La6Ni4N6Sb3P (Amm2)

La6Ni4N6Sb3P was modelled from La3Ni2N3P2 (I4/mmm; itself a constructed crystal) by replacing 75% of the P by Sb in an ordered pattern.

How was it computed?
We optimised the atoms and lattice with plane-wave r2SCAN, keeping the symmetry. For comparison we relaxed it with the hybrid HSE06 and PBEsol.

Computing times, on virtual CPUs of a shared AMD EPYC server
Method | k-points | One run
r2SCAN | 6×6×6 | 3.2 min on 2 CPUs
PBEsol | 6×6×6 | 1.8 min on 2 CPUs
r2SCAN+rVV10 | 6×6×6 | 2.4 min on 2 CPUs
HSE06 | 6×6×6 | 2.2 min on 16 CPUs
PBEsol+DMFT (w2dynamics) | 6×6×6 | not given
One run is the wall time to compute the 20-atom cell from scratch, at fixed geometry with those k-points, plus any analysis of its bands, orbitals and charges, which differs between methods. DMFT's k-points and times are for primitive cells, which can have fewer atoms, and one run covers its bands and all the iterations of its loop.

The properties listed below are for a state with no moment on Ni. The formation energy's elemental references include orthorhombic P. HSE06 tends to make a metal's bands too wide and its moments too large, so a GGA is often nearer to measurement. The density of states is a broadened average over interpolated bands, and can be 20% or more from the value at the Fermi level itself.

What does the calculation predict?
Method | Formation energy (eV/atom) | Volume per atom (Å³) | Density of states within 0.4 eV of E_F (states/eV per atom)
r2SCAN | −1.040 | 17.70 | 0.31
HSE06 | −0.971 | 17.47 | 0.22
PBEsol | −0.975 | 17.21 | 0.32

It has no band gap in r2SCAN, and the states at the Fermi level are mainly Ni d and La d. It has none in HSE06 either. Dynamical mean-field theory (PBEsol+DMFT in w2dynamics; U = 8.9 eV and J = 0.93 eV on Ni d; a static U of 6 eV on N p and 2 eV on P p and 2 eV on Sb p; no 4f states) describes the paramagnet at 600 K. Such results depend on U and J, and some true Mott insulators stay metals. The paramagnet is a Fermi liquid. It has a mass enhancement of 1.0 and no large unscreened d moment.

What is known of its stability?
At 0 K, the machine-learned potential PET-OMat-S finds a vibration that is very soft or unstable.

Where are the atoms?
data_La6Ni4N6Sb3P
_symmetry_space_group_name_H-M 'Amm2'
_symmetry_Int_Tables_number 38
_cell_length_a 5.569
_cell_length_b 5.561
_cell_length_c 22.859
_cell_angle_alpha 90
_cell_angle_beta 90
_cell_angle_gamma 90
loop_
_atom_site_label
_atom_site_fract_x
_atom_site_fract_y
_atom_site_fract_z
N1 0 0 0.5015
N2 0.5 0 0.0009
N3 0 0 0.8997
N4 0.5 0 0.3977
N5 0.5 0 0.6039
N6 0 0 0.1122
Sb1 0 0 0.8068
Sb2 0.5 0 0.3058
Sb3 0.5 0 0.6943
P1 0 0 0.1868
Ni1 0.226 0.2271 0.2416
La1 0 0 0.0038
La2 0.5 0 0.5021
La3 0 0 0.6164
La4 0.5 0 0.1168
La5 0.5 0 0.8932
La6 0 0 0.3916